Relaxed structures: P4/mmm TaRu(101) on Fm-3m NdSb(100)

3 cells of TaRu(101) on 2 of NdSb(100), with [10-1] along [011]; the film is strained by −0.7% and −1.0% in the plane and +1.0% along its normal. The learned potential PET-MAD placed the film on the substrate, for up to three pairs of terminations. DFT then relaxed up to 6 Å on each side of the interface, with the rest of the substrate held and the rest of the film rigid, and the same atoms of each slab alone.

The interface (8 Nd, 18 Ru, 8 Sb and 18 Ta atoms), relaxed in r2SCAN+rVV10:
52
Lattice="4.5158 0 0 0 9.0317 0 0 0 38.4" pbc="T T F"
Sb 4.513 0.017 7.154
Sb 4.513 4.532 7.154
Nd 2.258 2.276 7.309
Nd 2.258 6.792 7.309
Nd 0 0.011 10.469
Sb 2.254 2.27 10.485
Nd 0 4.527 10.469
Sb 2.254 6.786 10.485
Nd 2.263 2.267 13.605
Sb 0.005 4.538 13.678
Nd 2.264 6.783 13.681
Sb 0.005 9.028 13.678
Sb 2.266 2.264 16.671
Nd 0.007 0.062 16.896
Nd 0.008 4.467 16.895
Sb 2.278 6.78 17.048
Ta 2.262 2.262 19.446
Ta 2.269 5.261 19.613
Ta 2.269 8.294 19.613
Ru 0.029 6.778 19.833
Ru 0.009 0.737 19.866
Ru 0.009 3.788 19.866
Ru 2.263 0.762 21.938
Ta 0.013 2.262 21.929
Ru 2.263 3.76 21.938
Ta 0.008 5.269 21.936
Ru 2.255 6.777 21.916
Ta 0.008 8.286 21.936
Ru 0.013 0.755 24.101
Ru 0.013 3.768 24.101
Ru 0.017 6.777 24.096
Ta 2.312 2.261 24.279
Ta 2.311 5.269 24.274
Ta 2.311 8.286 24.274
Ru 2.789 0.755 26.514
Ta 0.531 2.26 26.514
Ru 2.789 3.765 26.514
Ta 0.531 5.271 26.514
Ru 2.789 6.776 26.514
Ta 0.531 8.281 26.514
Ru 0.598 0.757 28.804
Ta 2.849 2.261 28.803
Ru 0.598 3.768 28.804
Ta 2.849 5.272 28.803
Ru 0.598 6.778 28.804
Ta 2.849 8.282 28.803
Ru 2.858 0.757 30.86
Ru 2.858 3.767 30.86
Ru 2.858 6.778 30.86
Ta 0.594 2.262 31.092
Ta 0.594 5.272 31.092
Ta 0.594 8.283 31.092

The strained slab of P4/mmm TaRu(101) alone (18 Ru and 18 Ta atoms), relaxed in r2SCAN+rVV10:
36
Lattice="4.5158 0 0 0 9.0317 0 0 0 25.6" pbc="T T F"
Ta 2.297 2.262 7.07
Ta 2.298 5.273 7.07
Ta 2.298 8.283 7.07
Ru 0.025 0.757 7.282
Ru 0.025 3.768 7.282
Ru 0.025 6.779 7.282
Ru 2.268 0.757 9.266
Ru 2.268 3.767 9.267
Ru 2.268 6.778 9.267
Ta 0.049 2.263 9.397
Ta 0.049 5.273 9.397
Ta 0.049 8.284 9.397
Ta 2.768 2.262 11.598
Ta 2.767 5.272 11.598
Ta 2.768 8.283 11.598
Ru 0.564 0.757 11.814
Ru 0.564 3.767 11.814
Ru 0.564 6.778 11.814
Ru 2.863 0.756 13.954
Ta 0.605 2.261 13.954
Ru 2.863 3.767 13.954
Ta 0.605 5.272 13.954
Ru 2.863 6.777 13.954
Ta 0.605 8.283 13.954
Ru 0.672 0.758 16.244
Ta 2.923 2.263 16.242
Ru 0.672 3.769 16.244
Ta 2.923 5.273 16.242
Ru 0.672 6.779 16.244
Ta 2.923 8.284 16.242
Ru 2.933 0.758 18.299
Ru 2.933 3.768 18.299
Ru 2.933 6.779 18.299
Ta 0.668 2.263 18.531
Ta 0.668 5.273 18.531
Ta 0.668 8.284 18.531
